Relaxed point defects in FeB2 (Pmmn)

Each is one defect in a periodic cell, named by the atoms that it adds and removes. Nearby atoms may have rearranged, and its site needn't be the most stable one. Unless it was free, the lattice is the bulk crystal's, which may come from another functional.

One Fe vacancy (B64Fe31, net moment 0.1 μB), relaxed in r2SCAN:
95
Lattice="0 -5.5987 -7.4748 0 -5.5987 7.4748 -8.7098 5.5987 0" pbc="T T T"
B -0.153 -6.342 -6.137
B -4.537 -3.505 -6.133
B -1.917 -3.518 -6.141
B -6.53 -0.604 -6.092
B -8 0.598 -5.652
B -2.329 -4.907 -5.076
B -6.732 -2.11 -5.08
B -4.17 -2.096 -5.088
Fe -1.113 -6.363 -4.299
Fe -5.444 -3.512 -4.293
Fe -1.079 -3.469 -4.313
Fe -5.442 -0.75 -4.258
Fe -3.274 -4.89 -3.18
Fe -7.626 -2.102 -3.189
Fe -3.264 -2.103 -3.188
Fe -7.544 0.73 -3.181
B -0.187 -6.251 -2.451
B -0.208 -9.092 -2.414
B -4.568 -6.28 -2.393
B -1.974 -6.277 -2.408
B -6.354 -3.508 -2.39
B -4.557 -3.496 -2.4
B -1.97 -3.506 -2.422
B -0.182 -3.508 -2.433
B -6.34 -0.7 -2.391
B -4.539 -0.7 -2.393
B -1.992 -0.701 -2.418
B -6.33 2.131 -2.368
B -8.526 -2.052 -1.372
B -8.505 0.709 -1.353
B -2.371 -7.665 -1.346
B -4.179 -4.881 -1.334
B -2.383 -4.891 -1.338
B -6.728 -2.097 -1.334
B -4.165 -2.097 -1.342
B -2.378 -2.12 -1.349
B -6.717 0.712 -1.331
B -4.166 0.702 -1.332
B -8.526 3.492 -1.336
B -6.777 -4.85 -1.196
Fe -1.108 -9.065 -0.571
Fe -1.082 -6.271 -0.567
Fe -5.432 -3.459 -0.566
Fe -1.093 -3.514 -0.571
Fe -5.443 -0.691 -0.56
Fe -1.153 -0.744 -0.572
Fe -5.428 -6.301 -0.527
Fe -5.433 2.102 -0.539
B -7.786 -4.073 0.098
Fe -7.656 -2.006 0.51
Fe -3.27 -7.697 0.554
Fe -3.333 -4.892 0.568
Fe -3.292 -2.109 0.553
Fe -7.622 0.696 0.566
Fe -3.247 0.699 0.556
Fe -7.633 3.411 0.562
B -0.096 -9.123 1.33
B -4.638 -6.29 1.345
B -2.005 -6.29 1.334
B -0.208 -6.295 1.343
B -2.018 -3.513 1.332
B -0.222 -3.531 1.331
B -6.336 -0.727 1.338
B -4.542 -0.685 1.338
B -1.936 -0.708 1.327
B -6.334 2.082 1.35
B -4.648 -3.478 1.351
B -2.362 -7.709 2.385
B -4.256 -4.874 2.404
B -2.422 -4.905 2.397
B -6.663 -2.151 2.375
B -8.461 -2.114 2.382
B -4.199 -2.1 2.394
B -2.391 -2.105 2.39
B -8.521 0.689 2.41
B -6.73 0.682 2.406
B -4.136 0.701 2.401
B -8.538 3.447 2.402
B -6.513 -4.838 2.512
Fe -1.097 -6.294 3.172
Fe -1.108 -3.537 3.173
Fe -5.446 -0.672 3.191
Fe -5.406 -3.448 3.276
Fe -3.275 -4.89 4.297
Fe -7.605 -2.083 4.302
Fe -3.271 -2.074 4.302
Fe -7.63 0.708 4.308
B -0.191 -6.287 5.112
B -4.532 -3.481 5.107
B -2.001 -3.486 5.064
B -6.369 -0.656 5.144
B -2.372 -4.899 6.125
B -4.165 -2.081 6.147
B -6.725 -2.081 6.17
B -8.54 0.72 6.188
